Relaxed structures from a DFT study of a neutral Sn atom on Si's site in clean Si(001)-2×1, with its top layer of Ge

They can include metastable forms and reference structures, such as a clean host or a free molecule. Learned potentials proposed many of the starting structures, and made any amorphous part.

A slab (Ge16H32Si207Sn), relaxed in r2SCAN+rVV10 with the first 64 atoms held:
256
Lattice="15.3748 0 0 0 15.3748 0 0 0 32.5" pbc="T T F"
H 1.133 1.922 6
H 2.711 1.922 6
H 4.977 1.922 6
H 6.554 1.922 6
H 8.82 1.922 6
H 10.398 1.922 6
H 12.664 1.922 6
H 14.242 1.922 6
H 1.133 5.766 6
H 2.711 5.766 6
H 4.977 5.766 6
H 6.554 5.766 6
H 8.82 5.766 6
H 10.398 5.766 6
H 12.664 5.766 6
H 14.242 5.766 6
H 1.133 9.609 6
H 2.711 9.609 6
H 4.977 9.609 6
H 6.554 9.609 6
H 8.82 9.609 6
H 10.398 9.609 6
H 12.664 9.609 6
H 14.242 9.609 6
H 1.133 13.453 6
H 2.711 13.453 6
H 4.977 13.453 6
H 6.554 13.453 6
H 8.82 13.453 6
H 10.398 13.453 6
H 12.664 13.453 6
H 14.242 13.453 6
Si 0 1.922 6.968
Si 3.844 1.922 6.968
Si 7.687 1.922 6.968
Si 11.531 1.922 6.968
Si 0 5.766 6.968
Si 3.844 5.766 6.968
Si 7.687 5.766 6.968
Si 11.531 5.766 6.968
Si 0 9.609 6.968
Si 3.844 9.609 6.968
Si 7.687 9.609 6.968
Si 11.531 9.609 6.968
Si 0 13.453 6.968
Si 3.844 13.453 6.968
Si 7.687 13.453 6.968
Si 11.531 13.453 6.968
Si 0 0 8.327
Si 3.844 0 8.327
Si 7.687 0 8.327
Si 11.531 0 8.327
Si 0 3.844 8.327
Si 3.844 3.844 8.327
Si 7.687 3.844 8.327
Si 11.531 3.844 8.327
Si 0 7.687 8.327
Si 3.844 7.687 8.327
Si 7.687 7.687 8.327
Si 11.531 7.687 8.327
Si 0 11.531 8.327
Si 3.844 11.531 8.327
Si 7.687 11.531 8.327
Si 11.531 11.531 8.327
Si 1.922 0 9.682
Si 5.766 0 9.686
Si 9.609 0 9.682
Si 13.453 0 9.682
Si 1.922 3.843 9.682
Si 5.765 3.843 9.687
Si 9.609 3.843 9.682
Si 13.453 3.843 9.687
Si 1.922 7.687 9.682
Si 5.766 7.687 9.687
Si 9.609 7.687 9.682
Si 13.453 7.687 9.686
Si 1.922 11.532 9.682
Si 5.765 11.531 9.687
Si 9.609 11.532 9.682
Si 13.453 11.532 9.687
Si 1.922 1.921 11.039
Si 5.766 1.921 11.048
Si 9.609 1.921 11.039
Si 13.453 1.918 11.043
Si 1.922 5.765 11.038
Si 5.766 5.766 11.048
Si 9.609 5.765 11.038
Si 13.453 5.766 11.047
Si 1.922 9.609 11.039
Si 5.766 9.609 11.048
Si 9.609 9.61 11.038
Si 13.453 9.609 11.047
Si 1.922 13.454 11.039
Si 5.766 13.454 11.048
Si 9.609 13.454 11.039
Si 13.453 13.457 11.044
Si 0.003 1.917 12.398
Si 3.839 1.921 12.403
Si 7.692 1.92 12.403
Si 11.528 1.917 12.398
Si 0.005 5.765 12.402
Si 3.838 5.765 12.402
Si 7.693 5.765 12.403
Si 11.526 5.765 12.401
Si 0.005 9.609 12.401
Si 3.838 9.61 12.402
Si 7.693 9.609 12.402
Si 11.526 9.61 12.401
Si 0.004 13.457 12.399
Si 3.839 13.455 12.403
Si 7.692 13.454 12.403
Si 11.528 13.458 12.398
Si 0.006 0 13.765
Si 3.832 0 13.765
Si 7.692 0 13.766
Si 11.517 0 13.764
Si 0.007 3.838 13.754
Si 3.839 3.843 13.761
Si 7.699 3.842 13.761
Si 11.531 3.838 13.754
Si 0.005 7.687 13.762
Si 3.83 7.688 13.761
Si 7.694 7.687 13.762
Si 11.519 7.688 13.761
Si 0.007 11.536 13.754
Si 3.839 11.533 13.761
Si 7.699 11.532 13.761
Si 11.531 11.537 13.754
Si 1.92 0 15.145
Si 5.761 0 15.109
Si 9.603 0 15.146
Si 13.448 0 15.105
Si 1.919 3.834 15.128
Si 5.77 3.844 15.104
Si 9.621 3.833 15.127
Si 13.458 3.843 15.101
Si 1.917 7.687 15.14
Si 5.761 7.687 15.102
Si 9.606 7.687 15.139
Si 13.448 7.687 15.103
Si 1.919 11.541 15.128
Si 5.77 11.531 15.105
Si 9.621 11.542 15.127
Si 13.458 11.532 15.101
Si 1.924 1.923 16.511
Si 5.765 1.924 16.46
Si 9.606 1.923 16.512
Si 13.452 1.923 16.456
Si 1.91 5.751 16.49
Si 5.766 5.767 16.455
Si 9.622 5.75 16.489
Si 13.453 5.764 16.454
Si 1.91 9.624 16.49
Si 5.766 9.608 16.455
Si 9.622 9.624 16.489
Si 13.453 9.61 16.455
Si 1.924 13.451 16.512
Si 5.765 13.451 16.46
Si 9.606 13.452 16.512
Si 13.452 13.452 16.455
Si 11.557 1.923 17.841
Si 15.348 1.925 17.841
Si 3.853 5.746 17.819
Si 7.679 5.744 17.817
Si 11.56 5.766 17.842
Si 15.346 5.765 17.841
Si 3.853 9.628 17.819
Si 7.68 9.631 17.817
Si 11.56 9.608 17.842
Si 15.346 9.611 17.841
Si 11.557 13.451 17.841
Si 15.348 13.45 17.841
Si 3.874 1.924 17.851
Si 7.656 1.926 17.851
Si 7.656 13.45 17.851
Si 3.874 13.451 17.851
Si 3.793 7.687 19.12
Si 7.791 7.687 19.111
Si 3.912 0 19.211
Si 7.658 0 19.208
Si 11.592 0 19.197
Si 15.353 0 19.194
Si 3.869 3.847 19.214
Si 7.62 3.847 19.216
Si 11.554 3.845 19.202
Si 15.309 3.846 19.203
Si 11.614 7.687 19.207
Si 15.337 7.688 19.202
Si 3.869 11.529 19.214
Si 7.621 11.528 19.216
Si 11.554 11.529 19.202
Si 15.309 11.53 19.203
Si 1.944 0.001 20.47
Si 9.631 -0.001 20.469
Si 1.895 3.845 20.475
Si 9.587 3.844 20.476
Si 1.914 7.688 20.478
Si 9.668 7.686 20.481
Si 1.895 11.532 20.475
Si 9.587 11.53 20.476
Si 13.479 0 20.634
Si 13.426 3.845 20.648
Si 13.482 7.688 20.649
Si 13.426 11.529 20.648
Si 5.791 0 20.668
Si 5.738 3.813 20.675
Sn 5.803 7.688 20.703
Si 5.738 11.561 20.674
Si 1.917 1.922 21.812
Si 9.608 1.92 21.812
Si 1.933 5.764 21.823
Si 9.606 5.76 21.826
Si 1.933 9.614 21.822
Si 9.606 9.613 21.825
Si 1.917 13.455 21.813
Si 9.608 13.454 21.813
Si 13.451 1.915 22.027
Si 13.456 5.767 22.041
Si 13.457 9.608 22.04
Si 13.451 13.459 22.028
Si 5.764 1.906 22.064
Si 5.764 13.469 22.065
Si 5.766 5.616 22.197
Si 5.766 9.759 22.197
Si 3.752 1.796 23.325
Si 11.461 1.787 23.3
Si 0.064 2.042 23.303
Si 7.774 2.052 23.327
Si 0.076 5.634 23.315
Si 11.462 5.894 23.315
Si 11.462 9.483 23.314
Si 0.077 9.738 23.313
Si 0.063 13.329 23.304
Si 7.774 13.322 23.327
Si 3.752 13.578 23.325
Si 11.462 13.59 23.3
Si 7.801 5.599 23.385
Si 3.742 5.857 23.377
Si 3.742 9.517 23.377
Si 7.801 9.775 23.384
Ge 8.639 0 24.125
Ge 10.628 3.835 24.133
Ge 0.93 7.685 24.136
Ge 10.629 11.542 24.133
Ge 0.928 15.373 24.125
Ge 2.846 3.819 24.173
Ge 8.629 7.687 24.151
Ge 2.846 11.556 24.173
Ge 3.304 0 24.93
Ge 11.02 0.001 24.919
Ge 0.462 3.827 24.928
Ge 11.015 7.689 24.92
Ge 0.462 11.544 24.928
Ge 8.274 3.809 24.973
Ge 3.304 7.687 24.953
Ge 8.275 11.565 24.972

A slab (Ge16H32Si207Sn), relaxed in r2SCAN+rVV10 with the first 64 atoms held:
256
Lattice="15.3748 0 0 0 15.3748 0 0 0 32.5" pbc="T T F"
H 1.133 1.922 6
H 2.711 1.922 6
H 4.977 1.922 6
H 6.554 1.922 6
H 8.82 1.922 6
H 10.398 1.922 6
H 12.664 1.922 6
H 14.242 1.922 6
H 1.133 5.766 6
H 2.711 5.766 6
H 4.977 5.766 6
H 6.554 5.766 6
H 8.82 5.766 6
H 10.398 5.766 6
H 12.664 5.766 6
H 14.242 5.766 6
H 1.133 9.609 6
H 2.711 9.609 6
H 4.977 9.609 6
H 6.554 9.609 6
H 8.82 9.609 6
H 10.398 9.609 6
H 12.664 9.609 6
H 14.242 9.609 6
H 1.133 13.453 6
H 2.711 13.453 6
H 4.977 13.453 6
H 6.554 13.453 6
H 8.82 13.453 6
H 10.398 13.453 6
H 12.664 13.453 6
H 14.242 13.453 6
Si 0 1.922 6.968
Si 3.844 1.922 6.968
Si 7.687 1.922 6.968
Si 11.531 1.922 6.968
Si 0 5.766 6.968
Si 3.844 5.766 6.968
Si 7.687 5.766 6.968
Si 11.531 5.766 6.968
Si 0 9.609 6.968
Si 3.844 9.609 6.968
Si 7.687 9.609 6.968
Si 11.531 9.609 6.968
Si 0 13.453 6.968
Si 3.844 13.453 6.968
Si 7.687 13.453 6.968
Si 11.531 13.453 6.968
Si 0 0 8.327
Si 3.844 0 8.327
Si 7.687 0 8.327
Si 11.531 0 8.327
Si 0 3.844 8.327
Si 3.844 3.844 8.327
Si 7.687 3.844 8.327
Si 11.531 3.844 8.327
Si 0 7.687 8.327
Si 3.844 7.687 8.327
Si 7.687 7.687 8.327
Si 11.531 7.687 8.327
Si 0 11.531 8.327
Si 3.844 11.531 8.327
Si 7.687 11.531 8.327
Si 11.531 11.531 8.327
Si 1.922 0 9.682
Si 5.765 0 9.686
Si 9.609 0 9.682
Si 13.453 0 9.682
Si 1.922 3.843 9.682
Si 5.766 3.843 9.687
Si 9.609 3.843 9.682
Si 13.453 3.843 9.687
Si 1.922 7.687 9.682
Si 5.765 7.687 9.687
Si 9.609 7.687 9.682
Si 13.453 7.687 9.686
Si 1.922 11.532 9.682
Si 5.766 11.531 9.687
Si 9.609 11.532 9.682
Si 13.453 11.532 9.687
Si 1.923 1.921 11.039
Si 5.766 1.921 11.048
Si 9.609 1.921 11.039
Si 13.453 1.918 11.044
Si 1.922 5.765 11.039
Si 5.766 5.766 11.048
Si 9.609 5.765 11.039
Si 13.453 5.766 11.047
Si 1.922 9.61 11.038
Si 5.766 9.609 11.048
Si 9.609 9.609 11.038
Si 13.453 9.609 11.047
Si 1.922 13.454 11.039
Si 5.766 13.454 11.048
Si 9.609 13.454 11.039
Si 13.453 13.457 11.043
Si 0.004 1.917 12.398
Si 3.839 1.921 12.403
Si 7.692 1.92 12.403
Si 11.528 1.917 12.399
Si 0.005 5.765 12.401
Si 3.838 5.766 12.403
Si 7.693 5.765 12.402
Si 11.526 5.766 12.401
Si 0.005 9.61 12.401
Si 3.838 9.61 12.402
Si 7.693 9.609 12.402
Si 11.526 9.61 12.401
Si 0.003 13.457 12.398
Si 3.839 13.455 12.403
Si 7.692 13.454 12.403
Si 11.528 13.458 12.398
Si 0.014 0 13.764
Si 3.839 0 13.766
Si 7.699 0 13.765
Si 11.525 0 13.765
Si 0 3.837 13.754
Si 3.832 3.843 13.761
Si 7.692 3.842 13.761
Si 11.524 3.838 13.754
Si 0.012 7.687 13.761
Si 3.838 7.688 13.762
Si 7.701 7.687 13.761
Si 11.526 7.688 13.761
Si 0 11.537 13.754
Si 3.832 11.533 13.761
Si 7.692 11.532 13.761
Si 11.524 11.537 13.754
Si 1.928 0 15.146
Si 5.77 0 15.109
Si 9.611 0 15.145
Si 13.458 0 15.105
Si 1.91 3.833 15.127
Si 5.761 3.844 15.105
Si 9.613 3.834 15.128
Si 13.448 3.843 15.101
Si 1.925 7.687 15.139
Si 5.77 7.688 15.102
Si 9.614 7.687 15.139
Si 13.458 7.687 15.103
Si 1.91 11.542 15.127
Si 5.761 11.531 15.104
Si 9.613 11.541 15.128
Si 13.448 11.532 15.101
Si 1.925 1.923 16.512
Si 5.766 1.924 16.46
Si 9.607 1.923 16.512
Si 13.454 1.923 16.455
Si 1.909 5.75 16.489
Si 5.765 5.767 16.455
Si 9.621 5.751 16.49
Si 13.453 5.765 16.454
Si 1.909 9.624 16.489
Si 5.766 9.608 16.455
Si 9.621 9.624 16.49
Si 13.453 9.61 16.454
Si 1.925 13.452 16.512
Si 5.766 13.451 16.46
Si 9.607 13.451 16.511
Si 13.453 13.452 16.455
Si 11.558 1.924 17.841
Si 15.349 1.923 17.841
Si 3.852 5.744 17.817
Si 7.678 5.747 17.818
Si 11.56 5.764 17.841
Si 15.346 5.766 17.842
Si 3.852 9.631 17.817
Si 7.679 9.629 17.819
Si 11.56 9.61 17.841
Si 15.346 9.609 17.842
Si 11.558 13.45 17.841
Si 15.349 13.452 17.841
Si 3.875 1.925 17.851
Si 7.657 1.924 17.851
Si 3.875 13.449 17.851
Si 7.657 13.451 17.851
Si 3.74 7.687 19.111
Si 7.739 7.687 19.12
Si 3.874 0 19.209
Si 7.62 0 19.211
Si 11.553 0 19.194
Si 15.314 0 19.198
Si 3.911 3.847 19.216
Si 7.662 3.847 19.214
Si 11.597 3.845 19.203
Si 15.351 3.845 19.201
Si 11.569 7.687 19.202
Si 15.292 7.687 19.207
Si 3.911 11.528 19.216
Si 7.662 11.529 19.214
Si 11.597 11.529 19.203
Si 15.351 11.53 19.201
Si 1.9 0.001 20.47
Si 9.588 0 20.47
Si 1.944 3.845 20.475
Si 9.636 3.845 20.474
Si 1.863 7.688 20.481
Si 9.617 7.687 20.478
Si 1.944 11.531 20.475
Si 9.636 11.53 20.475
Si 13.427 -0.001 20.634
Si 13.48 3.845 20.648
Si 13.423 7.687 20.649
Si 13.48 11.53 20.648
Si 5.74 0 20.668
Si 5.793 3.814 20.674
Sn 5.728 7.687 20.704
Si 5.793 11.562 20.674
Si 1.923 1.922 21.813
Si 9.614 1.921 21.812
Si 1.926 5.761 21.825
Si 9.598 5.763 21.823
Si 1.925 9.615 21.826
Si 9.598 9.612 21.822
Si 1.924 13.455 21.812
Si 9.614 13.454 21.813
Si 13.456 1.915 22.028
Si 13.45 5.766 22.041
Si 13.449 9.607 22.041
Si 13.456 13.459 22.028
Si 5.767 1.906 22.064
Si 5.767 13.469 22.065
Si 5.765 5.616 22.197
Si 5.765 9.759 22.197
Si 0.07 1.785 23.301
Si 7.78 1.797 23.324
Si 11.468 2.043 23.302
Si 3.758 2.051 23.327
Si 11.455 5.634 23.315
Si 0.07 5.892 23.314
Si 0.069 9.48 23.314
Si 11.455 9.738 23.314
Si 3.758 13.322 23.328
Si 11.468 13.329 23.304
Si 0.071 13.588 23.3
Si 7.78 13.579 23.326
Si 3.73 5.598 23.385
Si 7.789 5.859 23.378
Si 7.79 9.518 23.376
Si 3.73 9.775 23.384
Ge 2.893 -0.001 24.124
Ge 10.602 -0.001 24.124
Ge 0.903 3.832 24.134
Ge 10.601 7.686 24.137
Ge 0.903 11.54 24.134
Ge 8.685 3.82 24.174
Ge 2.903 7.687 24.151
Ge 8.686 11.556 24.174
Ge 0.514 -0.001 24.919
Ge 8.226 0.001 24.93
Ge 11.069 3.827 24.928
Ge 0.517 7.686 24.92
Ge 11.07 11.544 24.928
Ge 3.258 3.809 24.973
Ge 8.227 7.689 24.953
Ge 3.257 11.564 24.973

A slab (Ge16H32Si207Sn), relaxed in r2SCAN+rVV10 with the first 64 atoms held:
256
Lattice="15.3748 0 0 0 15.3748 0 0 0 32.5" pbc="T T F"
H 1.133 1.922 6
H 2.711 1.922 6
H 4.977 1.922 6
H 6.554 1.922 6
H 8.82 1.922 6
H 10.398 1.922 6
H 12.664 1.922 6
H 14.242 1.922 6
H 1.133 5.766 6
H 2.711 5.766 6
H 4.977 5.766 6
H 6.554 5.766 6
H 8.82 5.766 6
H 10.398 5.766 6
H 12.664 5.766 6
H 14.242 5.766 6
H 1.133 9.609 6
H 2.711 9.609 6
H 4.977 9.609 6
H 6.554 9.609 6
H 8.82 9.609 6
H 10.398 9.609 6
H 12.664 9.609 6
H 14.242 9.609 6
H 1.133 13.453 6
H 2.711 13.453 6
H 4.977 13.453 6
H 6.554 13.453 6
H 8.82 13.453 6
H 10.398 13.453 6
H 12.664 13.453 6
H 14.242 13.453 6
Si 0 1.922 6.968
Si 3.844 1.922 6.968
Si 7.687 1.922 6.968
Si 11.531 1.922 6.968
Si 0 5.766 6.968
Si 3.844 5.766 6.968
Si 7.687 5.766 6.968
Si 11.531 5.766 6.968
Si 0 9.609 6.968
Si 3.844 9.609 6.968
Si 7.687 9.609 6.968
Si 11.531 9.609 6.968
Si 0 13.453 6.968
Si 3.844 13.453 6.968
Si 7.687 13.453 6.968
Si 11.531 13.453 6.968
Si 0 0 8.327
Si 3.844 0 8.327
Si 7.687 0 8.327
Si 11.531 0 8.327
Si 0 3.844 8.327
Si 3.844 3.844 8.327
Si 7.687 3.844 8.327
Si 11.531 3.844 8.327
Si 0 7.687 8.327
Si 3.844 7.687 8.327
Si 7.687 7.687 8.327
Si 11.531 7.687 8.327
Si 0 11.531 8.327
Si 3.844 11.531 8.327
Si 7.687 11.531 8.327
Si 11.531 11.531 8.327
Si 1.922 0 9.677
Si 5.766 0 9.688
Si 9.609 0 9.681
Si 13.453 0 9.688
Si 1.922 3.843 9.681
Si 5.765 3.843 9.688
Si 9.609 3.843 9.682
Si 13.453 3.843 9.688
Si 1.922 7.687 9.68
Si 5.766 7.687 9.687
Si 9.609 7.687 9.682
Si 13.453 7.687 9.687
Si 1.922 11.532 9.681
Si 5.765 11.532 9.688
Si 9.609 11.531 9.682
Si 13.453 11.532 9.688
Si 1.922 1.918 11.033
Si 5.766 1.921 11.049
Si 9.609 1.921 11.038
Si 13.452 1.921 11.049
Si 1.922 5.766 11.036
Si 5.766 5.765 11.048
Si 9.609 5.766 11.038
Si 13.453 5.765 11.048
Si 1.922 9.609 11.036
Si 5.766 9.609 11.048
Si 9.609 9.609 11.038
Si 13.453 9.609 11.048
Si 1.922 13.456 11.033
Si 5.766 13.453 11.049
Si 9.609 13.454 11.038
Si 13.452 13.453 11.049
Si 0.009 1.916 12.398
Si 3.835 1.919 12.399
Si 7.694 1.921 12.404
Si 11.523 1.922 12.403
Si 0.007 5.765 12.4
Si 3.836 5.766 12.4
Si 7.694 5.765 12.403
Si 11.525 5.765 12.402
Si 0.007 9.609 12.4
Si 3.836 9.609 12.4
Si 7.693 9.609 12.403
Si 11.525 9.61 12.402
Si 0.009 13.458 12.398
Si 3.835 13.457 12.399
Si 7.695 13.453 12.404
Si 11.523 13.454 12.404
Si 0.005 0 13.765
Si 3.83 0.001 13.764
Si 7.693 0 13.765
Si 11.516 0.001 13.765
Si 0.02 3.838 13.752
Si 3.832 3.841 13.754
Si 7.701 3.843 13.762
Si 11.524 3.844 13.762
Si 0.008 7.687 13.76
Si 3.83 7.688 13.76
Si 7.693 7.687 13.762
Si 11.519 7.688 13.761
Si 0.02 11.536 13.752
Si 3.832 11.534 13.754
Si 7.701 11.53 13.762
Si 11.524 11.532 13.762
Si 1.917 0 15.144
Si 5.76 0 15.105
Si 9.604 0 15.146
Si 13.446 0 15.106
Si 1.926 3.843 15.14
Si 5.762 3.838 15.089
Si 9.613 3.847 15.146
Si 13.467 3.832 15.087
Si 1.919 7.687 15.142
Si 5.76 7.687 15.101
Si 9.606 7.687 15.14
Si 13.451 7.687 15.098
Si 1.926 11.532 15.141
Si 5.762 11.537 15.089
Si 9.613 11.528 15.146
Si 13.466 11.542 15.087
Si 5.756 5.755 16.439
Si 13.469 5.75 16.431
Si 5.756 9.62 16.44
Si 13.469 9.624 16.431
Si 1.919 1.923 16.511
Si 5.761 1.926 16.453
Si 9.606 1.924 16.513
Si 13.45 1.923 16.456
Si 1.924 5.765 16.51
Si 9.611 5.771 16.514
Si 1.924 9.61 16.51
Si 9.611 9.603 16.514
Si 5.761 13.449 16.452
Si 1.919 13.452 16.512
Si 9.606 13.45 16.513
Si 13.45 13.452 16.455
Si 3.87 1.922 17.843
Si 7.652 1.93 17.841
Si 11.556 1.924 17.847
Si 15.342 1.924 17.843
Si 11.586 5.748 17.817
Si 3.874 5.766 17.843
Si 7.642 5.753 17.827
Si 15.348 5.764 17.84
Si 3.874 9.609 17.844
Si 7.643 9.622 17.827
Si 11.585 9.626 17.817
Si 15.348 9.611 17.84
Si 7.652 13.445 17.841
Si 3.87 13.452 17.843
Si 11.556 13.45 17.847
Si 15.342 13.451 17.843
Si 7.543 7.687 19.144
Si 11.762 7.687 19.115
Si 3.903 0 19.202
Si 7.642 0 19.187
Si 11.583 0 19.207
Si 15.341 0 19.2
Si 3.869 3.845 19.204
Si 7.618 3.849 19.212
Si 11.556 3.848 19.21
Si 15.307 3.847 19.204
Si 0.001 7.688 19.201
Si 3.904 7.687 19.208
Si 3.869 11.53 19.204
Si 7.618 11.526 19.212
Si 11.556 11.526 19.209
Si 15.307 11.529 19.204
Si 1.937 0 20.466
Si 9.602 -0.001 20.454
Si 1.896 3.844 20.468
Si 9.585 3.81 20.479
Si 1.954 7.688 20.469
Sn 9.678 7.686 20.517
Si 1.897 11.532 20.467
Si 9.585 11.565 20.479
Si 5.784 0 20.649
Si 13.47 0 20.649
Si 5.736 3.843 20.659
Si 13.426 3.843 20.656
Si 5.761 7.688 20.672
Si 13.532 7.688 20.663
Si 5.736 11.531 20.659
Si 13.426 11.532 20.656
Si 1.916 1.922 21.808
Si 9.595 1.892 21.797
Si 1.922 5.766 21.809
Si 1.922 9.611 21.808
Si 1.916 13.454 21.809
Si 9.595 13.481 21.799
Si 5.764 1.919 22.045
Si 13.445 1.92 22.043
Si 9.604 5.596 21.976
Si 9.605 9.777 21.975
Si 5.764 13.456 22.045
Si 13.445 13.455 22.043
Si 5.768 5.759 22.063
Si 13.456 5.762 22.056
Si 5.769 9.616 22.063
Si 13.456 9.613 22.055
Si 3.762 1.792 23.308
Si 11.431 1.804 23.283
Si 0.07 2.048 23.309
Si 7.762 2.054 23.313
Si 0.083 5.634 23.316
Si 3.762 5.892 23.315
Si 3.761 9.484 23.314
Si 0.084 9.738 23.314
Si 0.07 13.324 23.309
Si 7.761 13.318 23.314
Si 3.762 13.584 23.308
Si 11.432 13.575 23.284
Si 7.723 5.606 23.407
Si 11.502 5.879 23.409
Si 11.501 9.5 23.408
Si 7.724 9.768 23.406
Ge 8.625 -0.001 24.107
Ge 2.902 3.841 24.124
Ge 0.94 7.686 24.127
Ge 8.6 7.687 24.147
Ge 2.902 11.535 24.124
Ge 0.932 15.373 24.121
Ge 10.62 3.846 24.193
Ge 10.619 11.533 24.194
Ge 3.311 0.001 24.921
Ge 11.002 0.002 24.904
Ge 0.523 3.838 24.924
Ge 3.318 7.688 24.924
Ge 0.523 11.534 24.924
Ge 8.202 3.793 25.003
Ge 10.973 7.689 24.952
Ge 8.202 11.58 25.004
